Relaxed point defects in Mg2Cd2TeSe3 (C2)

Each is one defect in a periodic cell, named by the atoms that it adds and removes. Nearby atoms may have rearranged, and its site needn't be the most stable one. Unless it was free, the lattice is the bulk crystal's, which may come from another functional.

Ag in place of one Cd atom (AgCd11Mg12Se18Te6, charge -1), relaxed in r2SCAN+rVV10:
48
Lattice="4.1003 -9.1919 5.4937 4.1003 9.1919 5.4937 -5.4714 0 10.9702" pbc="T T T"
Mg 0.689 0.044 2.199
Se 1.408 4.522 4.027
Se 1.399 -1.594 4.06
Te 4.081 1.533 5.483
Cd 1.988 5.958 6.149
Cd 2.005 -6.317 6.218
Cd 1.939 -0.12 6.246
Se -0.046 1.447 6.934
Mg 4.838 -3.077 7.675
Mg -1.996 0.009 7.666
Mg 4.806 3.065 7.661
Se 2.712 -7.824 8.227
Se 2.744 -1.707 8.225
Se 2.729 4.443 8.225
Mg 0.671 -3.09 8.836
Mg 0.642 3.05 8.771
Se -1.335 -1.623 9.542
Se 5.487 1.439 9.529
Se -1.342 4.511 9.54
Ag 3.527 -6.311 10.244
Cd 3.477 -0.179 10.263
Cd 3.484 5.986 10.252
Te 1.426 -4.628 10.955
Te 1.384 1.538 10.976
Te 1.367 7.664 10.972
Cd -0.695 -6.232 11.682
Cd -0.737 -0.145 11.684
Cd -0.733 5.973 11.685
Se 4.068 -1.636 12.415
Se -2.756 1.453 12.402
Se 4.091 4.523 12.402
Mg 2.06 -3.092 13.119
Mg 2.115 3.07 13.157
Se -0.008 -7.83 13.71
Se -0.002 -1.687 13.72
Se 0.021 4.428 13.714
Mg -2.095 -3.049 14.279
Mg 4.762 0.01 14.267
Mg -2.099 3.098 14.281
Se 2.765 1.453 15.041
Cd 0.736 -6.288 15.738
Cd 0.736 -0.13 15.743
Cd 0.742 5.978 15.748
Te -1.374 -4.598 16.447
Te -1.354 7.671 16.474
Se 1.345 -1.611 17.882
Se 1.33 4.511 17.903
Mg 2.015 -0.006 19.775

Ag in place of one Cd atom (AgCd11Mg12Se18Te6, charge +1), loosely relaxed in r2SCAN+rVV10:
48
Lattice="4.1003 -9.1919 5.4937 4.1003 9.1919 5.4937 -5.4714 0 10.9702" pbc="T T T"
Mg 0.719 0.043 2.182
Se 1.37 -1.719 3.97
Se 1.578 4.657 4.059
Te 4.056 -4.546 5.503
Te 4.047 1.534 5.482
Cd 2.483 -0.619 6.013
Cd 2.031 -6.339 6.163
Cd 2.012 6.03 6.273
Se -0.65 2.158 6.76
Mg 4.906 -3.075 7.677
Mg -2.107 0.123 7.72
Mg 4.81 3.068 7.662
Se 2.658 -7.934 8.123
Se 2.772 -1.76 8.333
Se 2.719 4.424 8.25
Mg 0.607 -3.003 8.573
Mg 0.516 3.28 8.824
Ag 3.774 -6.178 9.544
Se -1.281 -1.61 9.516
Se 5.444 1.445 9.52
Se -1.386 4.648 9.774
Cd 3.456 -0.091 10.327
Cd 3.431 5.925 10.298
Te 1.297 1.564 10.864
Te 1.435 7.728 11.033
Te 1.765 -5.178 11.395
Cd -0.748 -0.128 11.691
Cd -0.769 -6.46 11.778
Cd -0.697 6.123 11.859
Se 4.021 -1.638 12.415
Se -2.755 1.453 12.418
Se 4.083 4.429 12.414
Mg 2.054 3.022 13.111
Mg 2.106 -3.081 13.293
Se -0.016 -1.72 13.667
Se 0.042 4.423 13.734
Se -0.11 -7.863 13.901
Mg -2.075 -3.143 14.197
Mg -2.073 3.094 14.249
Mg 4.711 -0.039 14.301
Se 2.751 1.446 15.016
Cd 0.725 -0.125 15.687
Cd 0.762 5.976 15.725
Cd 0.715 -6.221 15.82
Te -1.314 7.632 16.504
Se 1.378 4.442 17.824
Se 1.309 -1.526 17.872
Mg 1.928 -0.06 19.862

Ag in place of one Cd atom (AgCd11Mg12Se18Te6, charge +3), relaxed in r2SCAN+rVV10:
48
Lattice="4.1003 -9.1919 5.4937 4.1003 9.1919 5.4937 -5.4714 0 10.9702" pbc="T T T"
Mg 0.743 -0.009 2.18
Se 1.434 -1.579 4.068
Ag -1.225 1.429 5.015
Te 4.03 1.603 5.493
Te 4.105 -4.533 5.568
Cd 1.92 -6.124 6.186
Cd 1.966 -0.123 6.212
Cd 2.088 6.143 6.342
Se -0.084 1.3 7.246
Mg 4.861 -2.859 7.597
Mg 4.778 3.115 7.694
Se 2.588 -7.958 8.025
Mg -2.017 -0.203 7.996
Se 2.768 -1.602 8.258
Se 2.727 4.516 8.28
Mg 0.818 -3.114 8.667
Mg 0.614 3.235 8.82
Se 5.369 -4.478 9.637
Se 5.517 1.539 9.568
Se -1.19 -1.899 9.705
Cd 3.458 0.034 10.219
Cd 3.504 6.073 10.267
Te 2.984 -5.032 10.398
Te 1.276 1.581 10.933
Te 1.501 7.951 10.941
Cd -0.746 -0.166 11.696
Cd -0.771 6.188 11.697
Se 3.995 -1.627 12.248
Se -2.781 1.436 12.36
Se 3.968 4.551 12.409
Mg 1.919 3.17 13.103
Mg 2.164 -3.034 13.207
Se 0.025 -1.762 13.654
Se -0.172 4.539 13.678
Se 0.092 -7.786 13.774
Mg 4.553 -0.027 14.12
Mg -2.169 3.009 14.234
Mg -2.062 -3.069 14.316
Se 2.672 1.508 14.935
Se 2.754 -4.556 15.102
Cd 0.617 -0.117 15.646
Cd 0.728 -6.182 15.802
Cd 0.748 5.863 15.768
Te -1.274 7.675 16.436
Cd 2.965 2.531 17.286
Se 1.375 -1.398 17.875
Se 1.371 4.477 17.93
Mg 2.04 0.1 19.862

Ag in place of one Cd atom (AgCd23Mg24Se36Te12, atomic moments summing to 0.7 μB), relaxed in r2SCAN+rVV10:
96
Lattice="1.3646 9.1919 10.9788 -1.3646 9.1919 -10.9788 -13.672 6.128 -0.0172" pbc="T T T"
Mg -7.493 12.251 -8.814
Mg -14.36 15.378 -8.781
Se -9.575 13.627 -8.252
Se -2.791 10.604 -8.22
Mg -4.82 9.187 -7.684
Mg -11.669 12.276 -7.682
Se -6.816 10.631 -6.937
Se -13.656 13.731 -6.931
Cd -1.993 5.986 -6.209
Cd -8.838 9.04 -6.219
Ag -1.903 12.037 -6.214
Cd -8.845 15.174 -6.225
Te -4.101 7.663 -5.49
Te -10.938 10.734 -5.508
Te -3.998 13.713 -5.508
Te -10.946 16.864 -5.508
Cd -6.173 12.056 -4.786
Cd -13.093 15.222 -4.781
Se -1.39 4.513 -4.064
Se -8.225 7.579 -4.071
Se -8.18 13.698 -4.095
Se -1.446 10.674 -4.018
Mg -3.377 9.174 -3.292
Mg -10.203 12.271 -3.336
Mg -3.317 15.303 -3.299
Mg -10.217 18.389 -3.327
Se -12.299 13.643 -2.78
Se -5.439 16.648 -2.788
Se -12.291 19.771 -2.756
Se -5.464 10.55 -2.734
Mg -0.703 6.127 -2.185
Mg -7.558 9.193 -2.188
Mg -0.699 12.268 -2.175
Mg -7.54 15.31 -2.193
Se -9.542 10.651 -1.45
Se -9.528 16.765 -1.456
Se -2.699 7.56 -1.419
Se -2.689 13.701 -1.407
Cd -4.738 5.975 -0.728
Cd -11.564 9.05 -0.733
Cd -4.72 12.103 -0.717
Cd -11.556 15.174 -0.743
Cd -4.72 18.214 -0.741
Cd -11.57 21.316 -0.727
Te 0 4.599 -0.004
Te -6.841 7.663 -0.003
Te -6.829 13.783 -0.01
Te -13.656 16.855 -0.012
Te 0.002 16.875 0.026
Te -6.829 19.902 -0.024
Cd -2.108 2.892 0.697
Cd -8.962 5.993 0.713
Cd -2.104 9.054 0.714
Cd -8.937 12.101 0.71
Cd -2.094 15.184 0.728
Cd -8.948 18.236 0.7
Se -4.137 4.496 1.409
Se -10.98 7.594 1.427
Se -4.135 10.634 1.435
Se -10.952 13.711 1.402
Se -4.136 16.758 1.417
Se -10.962 19.841 1.417
Mg -6.115 9.173 2.191
Mg -12.945 12.271 2.153
Mg -6.119 15.317 2.171
Mg -12.946 18.392 2.167
Se -1.354 7.515 2.742
Se -8.209 10.547 2.74
Se -1.362 13.626 2.746
Se -8.201 16.693 2.726
Mg -3.407 6.098 3.267
Mg -10.34 9.231 3.307
Mg -3.449 12.261 3.302
Mg -10.282 15.322 3.289
Se -5.438 13.703 4.049
Se -12.267 16.771 4.041
Se -5.407 7.528 4.063
Se -12.331 10.686 4.054
Cd -0.614 9.05 4.779
Cd -7.46 12.104 4.755
Te -2.731 10.728 5.48
Te -9.55 13.803 5.475
Cd -4.829 9.038 6.193
Cd -11.659 12.111 6.176
Cd -4.838 15.172 6.196
Cd -11.673 18.236 6.194
Se -0.003 7.586 6.926
Se -6.855 10.63 6.901
Mg -2.017 12.261 7.659
Mg -8.846 15.326 7.66
Se -4.106 13.623 8.224
Se -10.931 16.692 8.219
Mg 0.66 9.196 8.81
Mg -6.192 12.255 8.783
Se -1.347 10.63 9.521
Se -8.173 13.71 9.539
